Relaxed structures: Pnma SrRuO3(010) on Pnma SrHfO3(010)

1 cell of SrRuO3(010) on 1 of SrHfO3(010), with [100] along [001]; the film is strained by +4.2% and +3.8% in the plane and −4.4% along its normal. The learned potential PET-MAD placed the film on the substrate, for up to three pairs of terminations. DFT then relaxed up to 6 Å on each side of the interface, with the rest of the substrate held and the rest of the film rigid, and the same atoms of each slab alone.

The interface (10 Hf, 48 O, 6 Ru and 16 Sr atoms), relaxed in r2SCAN+rVV10:
80
Lattice="5.7614 0 0 0 5.779 0 0 0 43.2" pbc="T T F"
O 4.234 1.351 6.698
O 4.414 4.239 6.691
Hf 5.706 0.008 6.947
Hf 2.937 2.899 6.947
O 1.383 1.493 7.129
O 1.503 4.384 7.129
Sr 2.836 0.076 8.761
Sr 0.044 2.965 8.758
O 3.25 2.837 8.887
O 5.396 5.722 8.886
O 1.238 1.646 10.627
O 1.643 4.537 10.63
Hf 2.87 2.878 10.932
Hf 0.008 5.767 10.933
O 4.139 1.263 11.211
O 4.503 4.152 11.211
O 0.393 0.079 12.956
Sr 5.731 2.748 12.956
O 2.488 2.969 12.956
Sr 2.91 5.638 12.956
O 4.139 1.263 14.701
O 4.503 4.152 14.701
Hf 0 0 14.992
Hf 2.881 2.889 14.992
O 1.258 1.627 15.284
O 1.622 4.516 15.284
Sr 2.851 0.141 17.029
O 3.273 2.81 17.029
Sr 0.03 3.031 17.029
O 5.369 5.7 17.029
O 1.258 1.627 18.774
O 1.622 4.516 18.774
Hf 0 0 19.066
Hf 2.881 2.889 19.066
O 4.139 1.263 19.357
O 4.503 4.152 19.357
O 0.351 0.125 21.104
Sr 5.741 2.74 21.11
O 2.516 2.915 21.106
Sr 2.915 5.645 21.129
O 4.549 4.11 22.871
O 4.092 1.22 23.035
Hf 2.856 2.886 23.137
Hf 0.033 5.756 23.136
O 1.728 4.625 23.246
O 1.18 1.704 23.398
O 3.019 3.097 25.185
O 5.572 5.538 25.182
Sr 2.926 5.759 25.22
Sr 0.009 2.932 25.26
O 1.537 1.313 26.835
O 4.436 1.576 26.942
Ru 5.718 0.011 27.113
Ru 2.863 2.87 27.112
O 1.274 4.192 27.237
O 4.159 4.467 27.364
O 0.054 0.337 29.01
O 2.836 2.546 29.01
Sr 5.614 2.918 29.034
Sr 2.727 5.751 29.036
O 1.302 4.228 30.703
O 4.182 4.436 30.697
Ru 5.731 0.004 30.929
Ru 2.842 2.879 30.93
O 1.512 1.336 31.185
O 4.393 1.549 31.155
Sr 2.957 0.015 32.867
Sr 0.076 2.866 32.867
O 2.807 3.204 32.867
O 5.688 5.455 32.867
O 1.557 1.272 34.528
O 4.437 1.608 34.528
Ru 2.828 2.885 34.743
Ru 5.709 5.775 34.743
O 1.22 4.162 34.959
O 4.1 4.498 34.959
O 5.73 0.315 36.62
O 2.849 2.566 36.62
Sr 5.58 2.904 36.62
Sr 2.7 5.756 36.62

The strained slab of Pnma SrRuO3(010) alone (18 O, 6 Ru and 6 Sr atoms), relaxed in r2SCAN+rVV10:
30
Lattice="5.7614 0 0 0 5.779 0 0 0 23.04" pbc="T T F"
O 1.472 1.408 6.666
O 4.353 1.449 6.664
Ru 5.591 0.044 6.918
Ru 2.71 2.812 6.919
O 1.376 4.22 7.096
O 4.256 4.418 7.096
Sr 5.6 2.906 8.662
Sr 2.719 5.731 8.663
O 0.161 0.413 8.756
O 3.046 2.444 8.756
O 1.299 4.197 10.402
O 4.179 4.439 10.403
Ru 2.833 2.878 10.649
Ru 5.714 5.757 10.648
O 1.528 1.336 10.91
O 4.408 1.521 10.911
Sr 2.975 0.003 12.566
Sr 0.094 2.854 12.566
O 2.825 3.192 12.566
O 5.706 5.443 12.566
O 1.574 1.26 14.227
O 4.455 1.596 14.227
Ru 2.846 2.873 14.442
Ru 5.727 5.763 14.442
O 1.237 4.15 14.658
O 4.118 4.486 14.658
O 5.748 0.303 16.319
O 2.867 2.554 16.319
Sr 5.598 2.892 16.319
Sr 2.717 5.744 16.319

The interface (10 Hf, 48 O, 6 Ru and 16 Sr atoms), relaxed in r2SCAN+rVV10:
80
Lattice="5.7614 0 0 0 5.779 0 0 0 43.2" pbc="T T F"
O 3.241 2.734 6.605
O 5.402 5.622 6.604
Sr 2.999 0.218 6.744
Sr 5.648 3.11 6.748
O 1.177 1.712 8.366
O 1.706 4.602 8.367
Hf 0.015 0.022 8.6
Hf 2.866 2.91 8.6
O 4.068 1.192 8.887
O 4.577 4.08 8.888
O 0.386 0.096 10.683
Sr 5.743 2.741 10.7
O 2.497 2.986 10.683
Sr 2.902 5.629 10.699
O 4.139 1.263 12.423
O 4.503 4.152 12.423
Hf 0 0 12.714
Hf 2.881 2.889 12.714
O 1.258 1.627 13.006
O 1.622 4.516 13.006
Sr 2.851 0.141 14.751
O 3.273 2.81 14.751
Sr 0.03 3.031 14.751
O 5.369 5.7 14.751
O 1.258 1.627 16.496
O 1.622 4.516 16.496
Hf 0 0 16.788
Hf 2.881 2.889 16.788
O 4.139 1.263 17.079
O 4.503 4.152 17.079
O 0.393 0.079 18.824
Sr 5.731 2.748 18.824
O 2.488 2.969 18.824
Sr 2.91 5.638 18.824
O 4.117 1.241 20.552
O 4.526 4.131 20.656
Hf 0.016 0.005 20.859
Hf 2.869 2.875 20.856
O 1.217 1.671 21.073
O 1.652 4.545 21.158
Sr 2.901 0.117 22.909
O 5.448 0.104 22.901
O 3.169 2.694 22.901
Sr 0.017 2.967 22.916
O 1.671 4.568 24.662
O 1.207 1.678 24.933
Hf 2.89 2.914 24.936
O 4.596 4.061 24.934
Hf 5.732 5.778 24.94
O 4.075 1.202 25.229
Sr 5.666 2.879 27.005
O 2.821 3.174 26.975
O 0.157 5.516 26.977
Sr 2.786 5.765 27.039
O 4.239 1.349 28.672
O 1.355 1.552 28.718
Ru 0.029 0.001 28.915
Ru 2.888 2.895 28.914
O 4.442 4.231 29.08
O 1.561 4.445 29.17
O 5.701 0.32 30.847
O 2.864 2.576 30.848
Sr 0.134 2.908 30.823
Sr 3.025 5.773 30.83
O 4.487 4.171 32.535
O 1.607 4.507 32.535
Ru 5.759 0.005 32.75
Ru 2.878 2.895 32.75
O 4.15 1.282 32.966
O 1.27 1.618 32.966
Sr 2.75 0.024 34.627
Sr 5.63 2.876 34.627
O 2.9 3.214 34.627
O 0.019 5.465 34.627
O 4.15 1.282 36.287
O 1.27 1.618 36.287
Ru 5.759 0.005 36.503
Ru 2.878 2.895 36.503
O 4.487 4.171 36.718
O 1.607 4.507 36.718

The strained slab of Pnma SrRuO3(010) alone (18 O, 6 Ru and 6 Sr atoms), relaxed in r2SCAN+rVV10:
30
Lattice="5.7614 0 0 0 5.779 0 0 0 23.04" pbc="T T F"
O 2.969 3.173 6.571
O 0.088 5.495 6.571
Sr 5.65 2.988 6.859
Sr 2.769 5.68 6.859
O 4.207 1.306 8.273
O 1.326 1.583 8.272
Ru 0.022 0.007 8.474
Ru 2.903 2.882 8.474
O 4.48 4.197 8.72
O 1.599 4.471 8.72
O 5.734 0.316 10.428
O 2.853 2.574 10.428
Sr 0.173 2.904 10.478
Sr 3.054 5.764 10.478
O 4.511 4.166 12.135
O 1.63 4.502 12.135
Ru 0.021 0 12.351
Ru 2.902 2.889 12.351
O 4.174 1.277 12.566
O 1.293 1.613 12.566
Sr 2.773 0.019 14.227
Sr 5.654 2.87 14.227
O 2.923 3.208 14.227
O 0.042 5.46 14.227
O 4.174 1.277 15.888
O 1.293 1.613 15.888
Ru 0.021 0 16.103
Ru 2.902 2.889 16.103
O 4.511 4.166 16.319
O 1.63 4.502 16.319

The interface (10 Hf, 48 O, 6 Ru and 16 Sr atoms), relaxed in r2SCAN+rVV10:
80
Lattice="5.7614 0 0 0 5.779 0 0 0 43.2" pbc="T T F"
O 3.241 2.734 6.63
O 5.402 5.622 6.629
Sr 2.999 0.218 6.769
Sr 5.648 3.11 6.773
O 1.177 1.712 8.391
O 1.706 4.602 8.392
Hf 0.015 0.022 8.625
Hf 2.866 2.91 8.625
O 4.068 1.192 8.912
O 4.577 4.08 8.913
O 0.386 0.096 10.708
Sr 5.743 2.741 10.725
O 2.497 2.986 10.708
Sr 2.902 5.629 10.723
O 4.139 1.263 12.448
O 4.503 4.152 12.448
Hf 0 0 12.739
Hf 2.881 2.889 12.739
O 1.258 1.627 13.031
O 1.622 4.516 13.031
Sr 2.851 0.141 14.776
O 3.273 2.81 14.776
Sr 0.03 3.031 14.776
O 5.369 5.7 14.776
O 1.258 1.627 16.521
O 1.622 4.516 16.521
Hf 0 0 16.812
Hf 2.881 2.889 16.812
O 4.139 1.263 17.104
O 4.503 4.152 17.104
O 0.393 0.079 18.849
Sr 5.731 2.748 18.849
O 2.488 2.969 18.849
Sr 2.91 5.638 18.849
O 4.542 4.119 20.603
O 4.12 1.237 20.653
Hf 2.871 2.892 20.885
Hf 0.025 5.761 20.876
O 1.695 4.584 21.075
O 1.226 1.664 21.217
Sr 2.917 0.059 22.935
O 3.178 2.976 22.925
O 5.451 5.588 22.908
Sr 5.75 2.99 22.988
O 1.523 4.401 24.568
O 4.321 1.434 24.751
Hf 0.008 0.031 24.917
Hf 2.907 2.924 24.955
O 1.428 1.509 25.054
O 4.433 4.268 25.253
O 0.111 5.687 27.044
O 2.981 0.04 27.237
Ru 1.479 1.417 27.194
O 2.89 2.953 27.164
Ru 4.366 4.353 27.248
O 0.038 2.809 27.495
Sr 4.317 1.437 29.012
Sr 1.462 4.313 28.984
O 1.497 1.099 29.121
O 4.428 4.605 29.128
O 5.718 2.754 30.819
O 2.837 2.963 30.759
Ru 1.51 1.425 31.005
Ru 4.403 4.31 31.032
O 3.056 0.073 31.268
O 0.18 5.658 31.272
Sr 4.508 1.398 32.949
O 1.477 1.736 32.949
O 4.358 3.988 32.949
Sr 1.627 4.326 32.949
O 3.107 0.14 34.61
O 0.226 5.584 34.61
Ru 1.498 1.417 34.825
Ru 4.379 4.307 34.825
O 5.651 2.694 35.041
O 2.77 3.03 35.041
O 1.519 1.098 36.702
Sr 4.25 1.436 36.702
Sr 1.37 4.288 36.702
O 4.4 4.626 36.702
